Relaxed structures: Cu11Sb3 with Au on 11 of 22 Cu sites and In on 3 of 6 Sb sites

The cell and atoms relaxed within their starting symmetry. The learned potential PET-MAD chose the sites of any additives.

The crystal (Au11Cu11In3Sb3), relaxed in r2SCAN:
28
Lattice="6.6616 0.0177 0.0794 0.74 6.7433 0.1765 1.962 1.9458 10.4528" pbc="T T T"
Au 0.861 1.135 0.12
Au 4.599 3.775 0.336
Au 6.493 5.671 1.387
Au 3.813 6.681 1.846
Cu 2.583 2.551 1.855
Cu 6.638 3.009 1.983
Sb 0.632 0.673 3.024
In 4.452 4.272 3.081
Au 1.663 4.474 3.448
Au 4.53 1.532 3.484
Cu 3.473 6.411 4.62
Cu 2.247 2.192 4.706
Cu 6.45 2.952 4.705
Au 6.089 5.703 4.867
Au 4.052 3.816 5.841
Cu 7.889 7.396 6.02
Cu 4.51 1.14 6.091
Cu 8.128 4.482 6.197
Au 3.215 6.258 7.209
Au 6.367 2.712 7.33
In 2.427 2.263 7.58
Sb 6.222 5.749 7.722
Cu 4.274 4.048 8.529
Cu 8.43 4.76 8.891
Cu 8.004 7.295 9.053
Au 5.397 8.137 9.364
In 6.681 3.073 10.235
Sb 3.636 6.104 10.337
